Relaxed point defects in AsCu3S4 (I-42m)

Each is one defect in a periodic cell, named by the atoms that it adds and removes. Nearby atoms may have rearranged, and its site needn't be the most stable one. Unless it was free, the lattice is the bulk crystal's, which may come from another functional.

One S vacancy (As6Cu18S23, charge -2), loosely relaxed in r2SCAN:
47
Lattice="2.63 -7.89 -5.2399 2.63 7.89 -5.2399 7.89 -2.63 5.2399" pbc="T T T"
Cu 5.243 -2.578 -7.87
Cu 8.266 -0.246 -7.602
Cu 5.021 2.993 -7.602
S 4.034 1.262 -6.655
S 3.946 -3.954 -6.601
S 6.532 -1.222 -6.641
Cu 5.613 -4.948 -5.554
As 7.926 -2.583 -5.279
Cu 5.172 5.176 -5.3
As 2.65 -2.617 -5.229
Cu 5.294 0.028 -5.231
As 7.868 2.575 -5.221
As 2.728 -7.826 -5.144
S 11.847 -3.954 -4.017
S 6.62 -3.889 -3.896
S 3.96 -1.273 -3.923
S 9.242 -1.29 -3.91
S 3.907 3.94 -3.913
S 6.497 1.318 -3.845
Cu 7.995 -5.184 -2.672
Cu 5.281 -2.56 -2.669
Cu 10.575 -2.639 -2.693
Cu 2.538 -0.088 -2.646
Cu 7.892 -0.01 -2.643
Cu 10.44 2.571 -2.648
Cu 7.829 5.201 -2.63
Cu 5.127 2.622 -2.542
S 6.665 -6.507 -1.385
S 9.206 -9.327 -1.32
S 4.022 -3.911 -1.344
S 9.264 -3.906 -1.317
S 1.206 -1.353 -1.323
S 6.577 -1.308 -1.304
S 3.845 1.214 -1.322
S 9.172 1.277 -1.309
S 6.555 3.878 -1.321
Cu 7.884 -7.937 -0.085
Cu 7.889 -2.641 0.023
As 10.507 -0.068 -0.006
As 5.272 -0.014 0.033
Cu 7.867 2.582 -0.019
S 9.153 -6.607 1.274
S 6.545 -3.963 1.301
S 3.879 -1.391 1.254
S 9.135 -1.341 1.374
S 6.621 1.311 1.372
Cu 7.852 -0.045 2.684

One Cu vacancy (As6Cu17S24, charge -1), loosely relaxed in r2SCAN:
47
Lattice="2.63 -7.89 -5.2399 2.63 7.89 -5.2399 7.89 -2.63 5.2399" pbc="T T T"
As 5.266 -0.007 -10.459
Cu 5.272 -2.638 -7.83
Cu 7.865 -0.025 -7.841
Cu 5.242 2.619 -7.826
S 3.909 -3.927 -6.547
S 6.616 -1.375 -6.515
S 3.892 1.354 -6.51
As 7.899 -2.639 -5.278
Cu 5.269 -5.264 -5.238
As 2.636 -2.632 -5.193
Cu 10.497 -0.018 -5.233
As 7.893 2.621 -5.214
S 3.92 -1.339 -3.977
S 6.6 1.348 -3.998
S 3.929 -6.585 -3.902
S 6.6 -3.927 -3.94
S 11.848 -3.914 -3.895
S 9.18 -1.351 -3.918
S 3.921 3.947 -3.935
Cu 5.238 -2.624 -2.667
Cu 2.637 -0.028 -2.658
Cu 7.907 0.047 -2.662
Cu 5.273 2.629 -2.674
Cu 7.897 -5.246 -2.611
Cu 10.503 -2.611 -2.583
S 6.562 -1.278 -1.368
S 9.23 -9.234 -1.304
S 6.547 -6.552 -1.324
S 3.988 -3.971 -1.322
S 9.233 -3.979 -1.304
S 1.293 -1.293 -1.322
S 3.974 1.282 -1.348
S 9.215 1.322 -1.313
S 6.575 3.936 -1.332
Cu 2.651 -2.634 0
Cu 7.889 -2.611 -0.011
As 5.276 -0.001 -0.019
As 10.53 0.005 -0.031
Cu 7.907 2.639 0.02
S 9.2 -6.589 1.316
S 6.577 -3.933 1.306
S 3.965 -1.282 1.315
S 9.218 -1.276 1.3
S 6.557 1.306 1.323
Cu 7.892 -5.253 2.598
Cu 5.274 -2.624 2.611
Cu 7.882 0.006 2.622

One As vacancy (As5Cu18S24, charge -5), relaxed in r2SCAN:
47
Lattice="2.63 -7.89 -5.2399 2.63 7.89 -5.2399 7.89 -2.63 5.2399" pbc="T T T"
Cu 5.16 -2.603 -7.898
S 3.969 -4.03 -6.601
S 6.581 -1.359 -6.583
S 3.95 1.324 -6.624
As 2.684 -2.639 -5.251
Cu 5.298 0.014 -5.283
Cu 5.124 -5.353 -5.184
As 7.897 -2.651 -5.181
As 2.645 2.609 -5.24
S 3.867 -6.653 -3.933
S 6.48 -4.044 -3.927
S 11.867 -3.886 -3.95
S 4.045 -1.211 -3.872
S 9.328 -1.242 -3.944
S 6.552 1.306 -3.892
S 3.943 3.963 -3.889
Cu 5.183 -7.845 -2.658
Cu 2.696 -5.27 -2.697
Cu 10.525 -2.693 -2.652
Cu 7.88 -5.253 -2.619
Cu 5.256 -2.653 -2.63
Cu 2.6 -0.07 -2.571
Cu 7.953 -0.025 -2.65
Cu 5.228 2.633 -2.601
S 6.691 -1.403 -1.386
S 9.261 -9.215 -1.346
S 6.588 -6.618 -1.335
S 3.898 -3.928 -1.31
S 9.147 -3.913 -1.314
S 1.303 -1.312 -1.299
S 3.921 1.325 -1.282
S 9.214 1.322 -1.326
S 6.57 3.958 -1.329
Cu 8.004 -7.91 -0.099
As 5.292 -5.241 0.008
Cu 2.579 -2.6 -0.022
As 5.258 -0.044 0.02
Cu 7.984 2.7 0.042
Cu 7.892 -2.642 0.07
S 9.173 -6.583 1.32
S 6.604 1.407 1.278
S 6.593 -3.896 1.425
S 3.83 -1.37 1.396
S 9.215 -1.307 1.374
Cu 7.959 -5.204 2.646
Cu 7.791 -0.019 2.56
Cu 5.287 -2.537 2.664

One interstitial S atom (As6Cu18S25, charge -2), loosely relaxed in r2SCAN:
49
Lattice="2.63 -7.89 -5.2399 2.63 7.89 -5.2399 7.89 -2.63 5.2399" pbc="T T T"
As 5.254 -0.035 -10.445
Cu 5.218 -2.649 -7.876
S 4.026 1.4 -6.794
S 3.884 -3.944 -6.605
S 6.548 -1.301 -6.617
Cu 5.173 -0.022 -5.39
Cu 5.292 -5.207 -5.307
As 7.856 -2.572 -5.284
As 7.822 2.618 -5.237
Cu 10.433 0.075 -5.146
As 3.197 2.068 -4.723
S 4.01 -6.583 -3.999
S 6.576 -3.892 -3.961
S 6.382 1.367 -4.034
S 11.822 -3.93 -3.892
S 3.91 -1.269 -3.937
S 9.113 -1.311 -3.89
S 4.09 4.032 -3.817
Cu 7.712 0.058 -2.83
Cu 2.775 -5.184 -2.749
Cu 5.273 -2.568 -2.696
Cu 5.265 -7.878 -2.637
Cu 10.482 -2.595 -2.624
Cu 7.862 5.212 -2.594
Cu 7.851 -5.155 -2.548
Cu 5.305 2.678 -2.478
Cu 2.625 -0.144 -2.431
S 9.006 1.581 -1.713
S 4.006 -3.92 -1.372
S 6.534 -1.256 -1.355
S 6.532 -6.533 -1.313
S 9.2 -3.866 -1.289
S 3.979 1.262 -1.31
S 1.283 -1.447 -1.171
S 6.596 3.973 -1.188
S 9.075 -9.284 -1.144
S 9.107 0.252 -0.086
As 10.53 -5.216 -0.035
Cu 2.759 -2.675 0.046
Cu 7.855 -2.548 0.036
As 5.305 0.042 0.04
Cu 7.923 2.59 0.047
S 6.508 -3.904 1.235
S 9.251 -6.511 1.301
S 4.011 -1.276 1.331
S 6.517 1.367 1.445
S 8.904 -1.605 1.772
Cu 7.963 -5.118 2.491
Cu 7.686 -0.023 2.81

One interstitial Cu atom (As6Cu19S24, charge +1), loosely relaxed in r2SCAN:
49
Lattice="2.63 -7.89 -5.2399 2.63 7.89 -5.2399 7.89 -2.63 5.2399" pbc="T T T"
Cu 5.262 -2.618 -7.858
Cu 5.257 2.603 -7.85
S 6.61 -1.331 -6.561
S 3.951 -3.95 -6.493
S 3.911 1.323 -6.54
Cu 5.383 -5.323 -5.192
As 7.91 -2.627 -5.25
Cu 5.286 -0.011 -5.234
Cu 10.533 -0.009 -5.22
As 2.628 2.622 -5.237
As 7.895 2.622 -5.241
Cu 5.237 5.222 -5.247
As 2.635 -2.657 -5.075
S 11.886 -3.87 -3.968
S 3.952 -6.556 -3.93
S 6.606 -3.91 -3.933
S 3.958 -1.314 -3.881
S 9.189 -1.329 -3.92
S 6.586 1.346 -3.932
S 3.906 3.936 -3.923
Cu 10.533 -5.26 -2.682
Cu 5.261 -7.876 -2.64
Cu 7.884 -5.241 -2.607
Cu 5.251 -2.664 -2.629
Cu 10.494 -2.622 -2.611
Cu 2.625 0.004 -2.633
Cu 7.897 0.013 -2.642
Cu 10.48 2.643 -2.6
Cu 5.254 2.656 -2.642
S 6.548 -1.304 -1.375
S 3.98 1.278 -1.37
S 9.223 -9.205 -1.345
S 6.561 -6.563 -1.315
S 3.965 -3.992 -1.322
S 1.3 -1.296 -1.346
S 9.218 1.277 -1.312
S 6.549 3.98 -1.336
S 9.224 -3.972 -1.233
As 5.217 -0.063 -0.065
As 0.061 0.06 -0.065
Cu 7.809 -2.555 0.042
Cu 7.903 2.638 -0.011
S 6.556 -3.956 1.317
S 3.924 -1.318 1.288
S 9.214 -1.294 1.309
S 6.515 1.291 1.264
S 9.175 -6.584 1.387
Cu 5.263 -2.614 2.593
Cu 7.883 0.019 2.584

One interstitial As atom (As7Cu18S24, charge +1), loosely relaxed in r2SCAN:
49
Lattice="2.63 -7.89 -5.2399 2.63 7.89 -5.2399 7.89 -2.63 5.2399" pbc="T T T"
Cu 5.364 -2.755 -7.797
Cu 7.992 -0.131 -7.839
S 3.991 1.273 -6.638
S 6.662 -1.392 -6.509
S 4.224 -3.866 -6.169
Cu 5.038 5.133 -5.502
As 2.73 2.593 -5.357
As 7.764 2.662 -5.287
As 7.942 -2.699 -5.192
Cu 5.253 -0.06 -5.245
Cu 10.403 0.105 -5.136
Cu 5.434 -5.432 -5.046
S 6.557 1.293 -3.956
S 3.954 3.903 -3.99
S 12.005 -3.987 -3.862
S 3.923 -1.357 -3.895
S 9.233 -1.382 -3.874
S 4.046 -6.712 -3.848
S 6.714 -4.013 -3.833
S 9.639 -6.097 -3.406
Cu 2.619 -5.36 -2.793
Cu 7.525 5.146 -2.796
Cu 5.226 -2.766 -2.717
Cu 7.825 -0.082 -2.664
Cu 5.24 2.578 -2.665
Cu 10.356 2.609 -2.681
Cu 10.562 -2.743 -2.632
Cu 2.54 -0.126 -2.648
Cu 7.927 -5.13 -2.288
S 8.631 -9.01 -1.565
S 3.801 1.298 -1.476
S 3.857 -4.006 -1.446
S 1.128 -1.302 -1.398
S 6.387 -1.326 -1.439
S 6.484 -6.505 -1.291
S 9.169 1.21 -1.349
S 6.539 3.832 -1.293
S 9.202 -3.742 -1.076
As 4.984 -0.059 -0.133
As 10.485 -10.45 0.024
As 10.484 -5.212 0.048
Cu 8.013 2.629 -0.011
Cu 7.667 -2.415 0.116
S 3.624 -1.449 1.044
S 6.433 -3.953 1.308
S 9.366 -1.267 1.267
S 9.167 -6.549 1.354
As 6.648 -0.407 1.759
Cu 8.787 0.502 2.49

S in place of one Cu atom (As6Cu17S25, charge +1), loosely relaxed in r2SCAN:
48
Lattice="2.63 -7.89 -5.2399 2.63 7.89 -5.2399 7.89 -2.63 5.2399" pbc="T T T"
S 5.094 1.807 -8.433
Cu 5.223 -2.588 -7.775
Cu 8.093 -0.119 -7.696
S 4.269 0.859 -6.923
S 3.874 -3.869 -6.481
S 6.69 -1.396 -6.496
Cu 5.205 5.235 -5.254
Cu 5.303 -5.17 -5.22
As 7.975 -2.652 -5.198
As 13.098 -2.619 -5.189
Cu 5.375 -0.052 -5.178
As 2.679 2.572 -5.187
S 4.395 -6.799 -3.964
S 11.836 -4.108 -4.042
S 6.591 -3.842 -3.89
S 9.247 -1.276 -3.893
S 3.91 -1.205 -3.875
S 6.615 1.36 -3.924
S 3.85 4.001 -3.864
Cu 10.475 -2.819 -2.803
Cu 5.206 2.628 -2.704
Cu 7.903 -5.145 -2.587
Cu 5.18 -2.586 -2.593
Cu 7.943 0.034 -2.595
Cu 2.525 0.095 -2.602
Cu 7.858 5.252 -2.598
Cu 10.385 2.718 -2.536
S 6.541 3.92 -1.356
S 9.135 -9.216 -1.302
S 6.591 -6.463 -1.285
S 3.929 -3.976 -1.31
S 9.206 -3.822 -1.29
S 1.248 -1.264 -1.306
S 6.546 -1.247 -1.325
S 3.962 1.327 -1.321
S 9.244 1.278 -1.251
Cu 7.785 2.543 -0.082
Cu 7.93 -7.793 0.019
As 5.239 -5.173 -0.008
As 5.261 0.028 0.007
As 10.466 -5.126 0.052
Cu 7.874 -2.527 0.066
S 9.09 -6.272 1.286
S 6.546 -3.893 1.333
S 3.992 -1.346 1.281
S 9.116 -1.155 1.419
S 6.526 1.35 1.369
Cu 7.779 0.079 2.743

Cu in place of one S atom (As6Cu19S23, charge +1), loosely relaxed in r2SCAN:
48
Lattice="2.63 -7.89 -5.2399 2.63 7.89 -5.2399 7.89 -2.63 5.2399" pbc="T T T"
Cu 5.211 -2.631 -7.878
Cu 8.162 -0.169 -7.661
Cu 5.086 2.891 -7.664
S 3.894 -3.97 -6.581
S 6.571 -1.341 -6.601
S 3.936 1.306 -6.599
Cu 5.527 -5.025 -5.463
As 7.916 -2.611 -5.253
Cu 5.255 0.004 -5.26
Cu 5.212 5.194 -5.281
As 2.714 -7.835 -5.165
As 2.652 -2.622 -5.242
As 7.869 2.608 -5.202
S 11.85 -3.936 -3.992
S 6.62 -3.871 -3.893
S 3.923 -1.314 -3.929
S 9.194 -1.306 -3.935
S 6.54 1.319 -3.905
S 3.909 3.913 -3.925
Cu 4.067 -6.467 -3.815
Cu 10.549 -2.626 -2.693
Cu 2.546 -0.072 -2.654
Cu 7.979 -5.207 -2.649
Cu 5.281 -2.546 -2.635
Cu 7.885 -0.006 -2.629
Cu 5.172 2.597 -2.573
Cu 10.481 2.581 -2.621
Cu 7.862 5.218 -2.614
S 6.593 -6.481 -1.377
S 4.028 -3.945 -1.353
S 9.228 -9.287 -1.317
S 9.274 -3.942 -1.315
S 1.243 -1.324 -1.306
S 6.555 -1.274 -1.292
S 3.884 1.212 -1.322
S 9.21 1.255 -1.304
S 6.513 3.934 -1.325
Cu 7.867 -7.913 -0.073
Cu 7.9 -2.64 0.014
As 5.257 -0.008 0.024
As 10.512 -0.02 0.005
Cu 7.87 2.608 -0.024
S 9.197 -6.58 1.266
S 6.551 -3.98 1.31
S 3.912 -1.355 1.274
S 9.21 -1.296 1.315
S 6.562 1.294 1.323
Cu 7.834 -0.049 2.609

Cu in place of one S atom (As6Cu19S23, charge -1), relaxed in r2SCAN:
48
Lattice="2.63 -7.89 -5.2399 2.63 7.89 -5.2399 7.89 -2.63 5.2399" pbc="T T T"
Cu 5.799 0.618 -8.278
Cu 5.167 -2.544 -7.91
S 6.402 -1.006 -6.846
S 4.24 1.2 -6.765
S 3.931 -3.921 -6.581
Cu 5.613 -4.943 -5.545
As 7.887 -2.579 -5.299
Cu 10.47 -0.097 -5.252
Cu 5.114 5.175 -5.25
As 2.678 -2.598 -5.212
As 7.853 2.589 -5.188
Cu 5.326 -0.001 -5.089
S 11.706 -4.062 -4.133
S 6.684 -3.936 -3.877
S 9.244 -1.414 -3.873
S 3.963 -1.303 -3.865
S 3.793 3.922 -3.913
S 6.541 1.362 -3.805
Cu 10.656 -2.687 -2.658
Cu 5.348 -2.598 -2.659
Cu 2.519 -0.058 -2.651
Cu 7.919 -0.045 -2.677
Cu 10.457 2.501 -2.677
Cu 8.014 -5.2 -2.583
Cu 5.083 2.659 -2.558
Cu 7.801 5.2 -2.633
Cu 5.614 -7.995 -2.415
Cu 2.502 -4.863 -2.38
S 1.196 -1.377 -1.36
S 9.165 -9.32 -1.331
S 6.666 -6.482 -1.281
S 4.057 -3.857 -1.259
S 9.31 -3.904 -1.282
S 6.58 -1.285 -1.29
S 3.865 1.203 -1.317
S 9.173 1.245 -1.293
S 6.513 3.886 -1.295
Cu 7.756 2.474 -0.083
As 10.483 -0.104 -0.033
As 5.243 -0.045 0.028
As 10.5 5.218 0.025
Cu 7.898 -2.642 0.053
S 9.231 -6.605 1.251
S 6.529 -3.995 1.321
S 3.865 -1.361 1.274
S 9.121 -1.265 1.402
S 6.54 1.268 1.369
Cu 7.822 -0.007 2.723

Cu in place of one S atom (As6Cu19S23, charge -3), loosely relaxed in r2SCAN:
48
Lattice="2.63 -7.89 -5.2399 2.63 7.89 -5.2399 7.89 -2.63 5.2399" pbc="T T T"
Cu 5.272 -2.395 -7.898
Cu 5.157 2.832 -7.457
S 4.009 -3.908 -6.774
S 6.68 -1.181 -6.632
S 3.914 1.219 -6.626
Cu 5.501 -5.06 -5.671
Cu 5.313 0.039 -5.25
As 2.786 -7.71 -5.19
As 7.753 -2.707 -5.222
As 2.634 2.608 -5.244
Cu 10.831 -0.211 -4.967
Cu 5.073 5.468 -5.044
S 11.886 -3.855 -4.091
S 3.98 -1.383 -4.025
S 9.186 -1.372 -4
Cu 4.155 -6.341 -3.87
S 6.578 1.367 -3.885
S 3.888 4.03 -3.833
S 5.719 -4.882 -3.489
Cu 2.63 -0.061 -2.752
Cu 10.49 -2.683 -2.75
Cu 7.869 -0.073 -2.701
Cu 5.269 2.745 -2.655
Cu 5.087 -2.816 -2.645
Cu 7.765 -5.444 -2.537
Cu 10.486 2.606 -2.545
Cu 5.634 -7.823 -2.334
S 6.615 -1.561 -1.612
S 9.164 -4 -1.491
S 3.993 1.256 -1.486
S 6.574 4.089 -1.367
S 9.323 -9.175 -1.349
S 1.278 -1.234 -1.327
S 9.159 1.219 -1.348
S 3.771 -3.725 -1.023
S 6.854 -6.7 -0.898
As 10.523 -5.313 -0.085
Cu 7.844 -2.722 -0.128
As 5.333 -0.041 -0.135
Cu 7.883 2.673 -0.085
As 5.3 -5.224 0.019
S 9.154 -1.365 1.207
S 6.51 1.396 1.234
S 3.919 -1.147 1.346
S 6.606 -3.903 1.388
S 9.288 -6.6 1.496
Cu 7.882 0.06 2.447
Cu 5.286 -2.49 2.582

Cu in place of one As atom (As5Cu19S24, charge -4), loosely relaxed in r2SCAN:
48
Lattice="2.63 -7.89 -5.2399 2.63 7.89 -5.2399 7.89 -2.63 5.2399" pbc="T T T"
Cu 5.186 -2.628 -7.878
Cu 7.831 0.013 -7.883
S 3.967 -4.018 -6.581
S 6.567 -1.35 -6.585
S 3.943 1.312 -6.6
Cu 5.274 -0.006 -5.271
Cu 5.19 -5.287 -5.168
As 7.894 -2.659 -5.198
As 2.662 -2.649 -5.228
As 2.643 2.627 -5.243
S 3.905 -6.609 -3.904
S 6.494 -3.991 -3.878
S 11.824 -3.929 -3.922
S 9.299 -1.268 -3.936
S 4.019 -1.231 -3.873
S 6.525 1.297 -3.904
S 3.944 3.981 -3.9
Cu 2.652 -5.269 -2.66
Cu 7.935 -0.006 -2.666
Cu 7.875 -5.255 -2.616
Cu 10.513 -2.668 -2.626
Cu 5.247 -2.61 -2.597
Cu 2.618 -0.014 -2.618
Cu 5.209 2.633 -2.616
S 9.253 -9.232 -1.366
S 6.683 -1.366 -1.364
S 6.576 3.946 -1.358
S 6.565 -6.609 -1.343
S 3.915 -3.946 -1.319
S 9.169 -3.937 -1.317
S 1.299 -1.291 -1.346
S 3.909 1.334 -1.28
S 9.201 1.317 -1.329
Cu 7.956 -7.925 -0.09
As 5.282 -5.243 0.027
Cu 2.591 -2.604 -0.028
Cu 7.914 -2.636 0.043
As 5.265 -0.024 0.002
Cu 7.938 2.679 -0.01
Cu 10.517 5.242 -0.004
S 9.154 -6.614 1.319
S 9.205 -1.275 1.349
S 6.582 1.395 1.284
S 6.63 -3.877 1.414
S 3.852 -1.341 1.356
Cu 7.928 -5.242 2.625
Cu 5.276 -2.567 2.612
Cu 7.806 0.015 2.569

Cu in place of one As atom (As5Cu19S24, charge -3, atomic moments summing to 0.8 μB), loosely relaxed in r2SCAN:
48
Lattice="2.63 -7.89 -5.2399 2.63 7.89 -5.2399 7.89 -2.63 5.2399" pbc="T T T"
Cu 5.195 -2.628 -7.884
S 3.953 -3.984 -6.571
S 6.587 -1.347 -6.597
S 3.93 1.314 -6.612
Cu 5.28 0.013 -5.286
Cu 5.2 -5.286 -5.19
As 2.655 -2.653 -5.21
As 7.888 -2.649 -5.218
As 2.638 2.609 -5.243
S 3.918 -6.581 -3.907
S 6.532 -3.974 -3.9
S 11.841 -3.922 -3.923
S 9.249 -1.298 -3.922
S 4.007 -1.242 -3.902
S 6.565 1.329 -3.93
S 3.928 3.969 -3.913
Cu 5.208 -7.87 -2.67
Cu 2.647 -5.264 -2.665
Cu 7.886 -5.255 -2.608
Cu 10.507 -2.676 -2.642
Cu 5.251 -2.611 -2.612
Cu 2.619 -0.037 -2.609
Cu 7.923 -0.005 -2.637
Cu 5.211 2.635 -2.625
S 9.243 -9.222 -1.346
S 6.553 -6.598 -1.342
S 3.933 -3.959 -1.331
S 9.196 -3.95 -1.29
S 1.288 -1.293 -1.332
S 6.639 -1.342 -1.336
S 3.938 1.313 -1.283
S 9.223 1.306 -1.32
S 6.557 3.957 -1.343
Cu 7.907 -7.937 -0.075
Cu 2.591 -2.63 -0.059
As 5.293 -5.235 0.007
Cu 0.008 0.008 -0.003
As 5.259 -0.022 0.034
Cu 7.948 2.678 -0.005
Cu 7.898 -2.642 0.052
S 9.152 -6.621 1.314
S 3.858 -1.347 1.338
S 6.584 1.383 1.285
S 6.614 -3.891 1.438
S 9.209 -1.281 1.369
Cu 7.941 -5.243 2.623
Cu 5.273 -2.56 2.627
Cu 7.812 0.01 2.588

As in place of one S atom (As7Cu18S23, charge -1), relaxed in r2SCAN:
48
Lattice="2.63 -7.89 -5.2399 2.63 7.89 -5.2399 7.89 -2.63 5.2399" pbc="T T T"
Cu 5.283 -2.593 -7.888
Cu 7.941 -0.049 -7.791
S 3.941 -3.926 -6.636
S 6.638 -1.352 -6.557
S 3.959 1.353 -6.593
Cu 5.257 -5.2 -5.304
Cu 5.287 -0.008 -5.252
As 2.666 -7.843 -5.191
As 7.923 -2.659 -5.221
As 2.664 -2.645 -5.243
As 2.628 2.582 -5.234
S 11.836 -3.938 -3.97
S 6.596 -3.969 -3.934
S 3.944 -1.31 -3.925
S 9.229 -1.33 -3.922
S 6.586 1.344 -3.926
S 3.925 3.934 -3.935
As 4.011 -6.501 -3.803
Cu 5.255 -2.649 -2.653
Cu 7.898 -0.014 -2.658
Cu 7.899 -5.251 -2.601
Cu 2.55 -5.153 -2.635
Cu 10.531 -2.642 -2.615
Cu 2.626 -0.002 -2.603
Cu 5.203 2.623 -2.637
Cu 10.433 2.656 -2.583
S 6.574 -1.326 -1.359
S 9.218 -9.245 -1.325
S 6.578 -6.547 -1.282
S 9.258 -3.982 -1.308
S 3.951 -3.928 -1.3
S 1.239 -1.291 -1.327
S 9.212 1.247 -1.322
S 3.979 1.261 -1.323
S 6.549 3.942 -1.34
Cu 7.95 -7.905 0.008
As 5.252 -5.248 -0.006
Cu 2.6 -2.591 -0.014
Cu 7.871 -2.633 -0.014
As 5.281 -0.029 -0.008
Cu 7.887 2.592 -0.008
S 9.16 -6.478 1.306
S 6.546 -3.948 1.311
S 3.966 -1.309 1.301
S 9.189 -1.337 1.332
S 6.552 1.298 1.318
Cu 5.264 -2.622 2.609
Cu 7.867 -0.021 2.597

As in place of one Cu atom (As7Cu17S24, charge +2), relaxed in r2SCAN:
48
Lattice="2.63 -7.89 -5.2399 2.63 7.89 -5.2399 7.89 -2.63 5.2399" pbc="T T T"
Cu 5.236 -2.581 -7.797
Cu 7.93 -0.055 -7.785
As 5.276 2.583 -7.809
S 4.29 0.918 -6.744
S 3.864 -3.895 -6.544
S 6.678 -1.408 -6.501
Cu 5.292 -5.166 -5.224
As 7.976 -2.678 -5.23
As 2.647 2.576 -5.172
Cu 5.205 5.209 -5.218
Cu 5.364 -0.16 -5.088
As 8.006 2.544 -5.121
S 11.847 -4.064 -4.044
S 9.224 -1.271 -3.957
S 6.612 -3.863 -3.912
S 6.593 1.306 -3.859
S 3.854 3.966 -3.865
S 4.17 -6.515 -3.804
S 3.87 -1.317 -3.845
Cu 10.587 -2.623 -2.823
Cu 5.185 2.618 -2.657
Cu 7.745 5.222 -2.708
Cu 7.957 -5.141 -2.608
Cu 5.232 -2.598 -2.599
Cu 7.93 -0.026 -2.566
Cu 2.54 0.059 -2.645
Cu 10.489 2.626 -2.575
S 9.122 -9.333 -1.4
S 6.578 -6.496 -1.392
S 9.269 -3.776 -1.382
S 1.279 -1.294 -1.31
S 6.535 -1.283 -1.288
S 9.265 1.248 -1.28
S 3.913 1.309 -1.315
S 6.569 3.877 -1.35
S 4.094 -3.961 -1.153
Cu 7.863 -7.936 -0.162
As 10.468 -5.141 -0.063
Cu 7.846 2.525 -0.069
As 5.235 0.032 -0.004
As 10.443 5.221 -0.035
Cu 7.914 -2.575 0.054
S 8.936 -6.315 0.989
S 3.905 -1.285 1.272
S 6.535 1.331 1.34
S 6.576 -3.917 1.361
S 9.118 -1.19 1.405
Cu 7.744 0.045 2.717
